Relaxed surfaces of Cu2CdSnTe4 (I-42m)

Miller indices refer to the conventional cell with roughly a = 6.3 Å, c = 12.5 Å. A slab's termination, or an adsorbate's site, needn't be the most stable one. Unless it was free, the lattice is the bulk crystal's, which may come from another functional.

A (102) slab with S added as an adsorbate (4 Cd, 8 Cu, 1 S, 4 Sn and 16 Te atoms), relaxed in RPBE with the first 16 atoms held:
33
Lattice="6.4056 0 0 0 18.0119 0 0 0 21.4602" pbc="T T F"
Te 1.462 6.699 5.836
Te 1.711 2.56 5.972
Sn 6.217 9.113 6.004
Te 1.593 15.678 5.969
Te 1.637 11.326 6.279
Cd 0.409 0.2 6.646
Cu 0.303 4.593 6.718
Cu 0.392 13.518 6.718
Cu 2.956 2.198 8.208
Cd 3.02 6.769 8.216
Te 4.731 13.317 8.222
Te 4.669 4.289 8.261
Cu 3.195 11.145 8.352
Sn 3.126 15.712 8.352
Te 4.638 0.156 8.534
Te 4.77 9.084 8.53
Te 1.381 2.048 10.373
Te 1.556 11.082 10.439
Sn 6.289 4.502 10.604
Cu 6.375 9.022 10.63
Cd 6.225 13.383 10.738
Te 1.498 15.846 10.709
Cu 6.191 17.931 10.678
Te 1.527 6.861 10.762
Cu 3.587 6.679 12.288
Cd 3.253 2.175 12.494
Cu 3.414 15.969 12.512
Te 4.817 8.895 12.708
Sn 3.035 11.157 12.937
Te 4.785 4.497 13.042
Te 4.582 13.687 13.062
Te 5.635 17.275 13.104
S 3.331 17.947 13.755

A (102) slab with S added as an adsorbate (4 Cd, 8 Cu, 1 S, 4 Sn and 16 Te atoms), relaxed in RPBE with the first 16 atoms held:
33
Lattice="6.4056 0 0 0 18.0119 0 0 0 21.4602" pbc="T T F"
Te 1.462 6.699 5.836
Te 1.711 2.56 5.972
Sn 6.217 9.113 6.004
Te 1.593 15.678 5.969
Te 1.637 11.326 6.279
Cd 0.409 0.2 6.646
Cu 0.303 4.593 6.718
Cu 0.392 13.518 6.718
Cu 2.956 2.198 8.208
Cd 3.02 6.769 8.216
Te 4.731 13.317 8.222
Te 4.669 4.289 8.261
Cu 3.195 11.145 8.352
Sn 3.126 15.712 8.352
Te 4.638 0.156 8.534
Te 4.77 9.084 8.53
Cu 0.33 8.937 10.16
Te 1.44 2.025 10.437
Te 1.567 11.15 10.444
Sn 6.31 4.459 10.615
Te 1.473 15.929 10.71
Te 1.566 6.811 10.805
Cd 6.185 13.532 10.756
Cu 6.149 18.007 10.756
Cd 3.604 1.959 12.336
Cu 3.508 15.693 12.277
Cu 3.452 6.607 12.559
Sn 3.21 11.179 12.779
Te 4.832 4.48 13.039
Te 4.966 17.653 13.045
Te 4.655 13.608 13.209
Te 4.263 8.686 13.81
S 2.282 9.951 14.701

A (102) slab with S added as an adsorbate (4 Cd, 8 Cu, 1 S, 4 Sn and 16 Te atoms), relaxed in RPBE with the first 16 atoms held:
33
Lattice="6.4056 0 0 0 18.0119 0 0 0 21.4602" pbc="T T F"
Te 1.462 6.699 5.836
Te 1.711 2.56 5.972
Sn 6.217 9.113 6.004
Te 1.593 15.678 5.969
Te 1.637 11.326 6.279
Cd 0.409 0.2 6.646
Cu 0.303 4.593 6.718
Cu 0.392 13.518 6.718
Cu 2.956 2.198 8.208
Cd 3.02 6.769 8.216
Te 4.731 13.317 8.222
Te 4.669 4.289 8.261
Cu 3.195 11.145 8.352
Sn 3.126 15.712 8.352
Te 4.638 0.156 8.534
Te 4.77 9.084 8.53
Te 1.424 2.035 10.431
Cu 0.036 9.049 10.548
Te 1.633 11.128 10.504
Sn 6.291 4.475 10.613
Te 1.498 6.839 10.712
Te 1.435 15.941 10.66
Cu 6.129 0.026 10.764
Cd 6.207 13.405 10.786
Cu 3.451 15.749 12.204
Cd 3.588 1.97 12.314
Cu 3.3 6.562 12.566
Te 5.454 9.601 12.88
Te 4.78 4.501 13.023
Te 4.962 17.667 13.038
Sn 2.986 11.224 13.149
Te 4.698 13.781 13.173
S 3.512 8.396 13.806

A (102) slab (4 Cd, 8 Cu, 4 Sn and 16 Te atoms), relaxed in RPBE with the first 16 atoms held:
32
Lattice="6.4056 0 0 0 18.0119 0 0 0 21.4602" pbc="T T F"
Te 1.462 6.699 5.836
Te 1.711 2.56 5.972
Sn 6.217 9.113 6.004
Te 1.593 15.678 5.969
Te 1.637 11.326 6.279
Cd 0.409 0.2 6.646
Cu 0.303 4.593 6.718
Cu 0.392 13.518 6.718
Cu 2.956 2.198 8.208
Cd 3.02 6.769 8.216
Te 4.731 13.317 8.222
Te 4.669 4.289 8.261
Cu 3.195 11.145 8.352
Sn 3.126 15.712 8.352
Te 4.638 0.156 8.534
Te 4.77 9.084 8.53
Te 1.431 2.02 10.423
Te 1.564 11.095 10.427
Sn 6.321 4.472 10.61
Cu 6.392 9.032 10.614
Te 1.521 6.866 10.738
Cd 6.23 13.425 10.736
Te 1.466 15.901 10.699
Cu 6.156 17.996 10.753
Cu 3.587 6.666 12.243
Cu 3.505 15.583 12.242
Cd 3.602 1.969 12.314
Te 4.854 8.842 12.707
Sn 3.045 11.062 12.925
Te 4.786 4.504 12.993
Te 4.906 17.622 12.985
Te 4.665 13.483 13.125
